RbMgCuTe2 (I-4m2)

RbMgCuTe2 was derived from RbMgAgTe2 (I-4m2; itself a constructed crystal) by replacing Ag by Cu.

Method
PBEsol: plane-wave DFT (GPAW), gave the structure
HSE06: hybrid DFT (VASP), relaxed for itself
PET-MAD-S 1.6: machine-learned potential, relaxed for itself
r2SCAN: meta-GGA DFT (VASP), relaxed for itself

Computing times, on virtual CPUs of a shared AMD EPYC server
Method | k-points | One run
PBEsol (GPAW) | 5×5×5 | 71 s on 2 CPUs
r2SCAN (VASP) | 5×5×5 | not given
TM (VASP) | 5×5×5 | not given
DD-RSH-CAM (VASP) | 3×3×3 | not given
HSE06 (VASP) | 4×4×4 | not given
PET-MAD-S 1.6 | n/a | under 1 s on 1 CPU
One run is the wall time to compute the 5-atom cell from scratch, at fixed geometry with those k-points, plus any analysis of its bands, orbitals and charges, which differs between methods. One run of DD-RSH-CAM (VASP) leaves out the run for its permittivity. Semilocal runs correct the energies, forces and stresses of HSE06 (VASP) for a coarse k-mesh, and a single run's time leaves them out.

Spin-orbit coupling is left out of the properties listed below, though the crystal holds Te. The HSE06 k-mesh is coarse, which can put its gap about 0.05 eV off.

Structure
The crystal is tetragonal (I-4m2). Its primitive cell in POSCAR format:
RbMgCuTe2
1.0
0 -4.3579 0
-4.3579 0 0
2.179 -2.179 -7.5967
Mg Rb Cu Te
1 1 1 2
Direct
0.75 0.75 0.5
0 0 0
0.25 0.25 0.5
0.3591 0.6409 0.2817
0.6409 0.3591 0.7183

Properties
Band gap (eV): PBEsol gives 1.61, HSE06 gives 2.60, r2SCAN gives 2.11
Formation energy (eV/atom): PBEsol gives −0.703, HSE06 gives −0.903, PET-MAD-S 1.6 gives −0.892, r2SCAN gives −0.880
Volume per atom (Å³): PBEsol gives 28.85, HSE06 gives 30.52, PET-MAD-S 1.6 gives 29.84, r2SCAN gives 30.12
Bulk modulus (GPa): PBEsol gives 25, PET-MAD-S 1.6 gives 25, r2SCAN gives 25
Harmonic-mean electron mass (m_e): HSE06 gives 0.188, r2SCAN gives 0.198
Shear modulus (GPa): PBEsol gives 13, PET-MAD-S 1.6 gives 13, r2SCAN gives 13

In PBEsol the gap is direct; the valence edge is mainly Cu d and Te p; the conduction edge is mainly Te s and Cu s. The hybrid DD-RSH-CAM in the program VASP disagrees on the band gap, giving 3.29 eV.

Stability
At 0 K, PBEsol finds no imaginary vibration at the zone centre.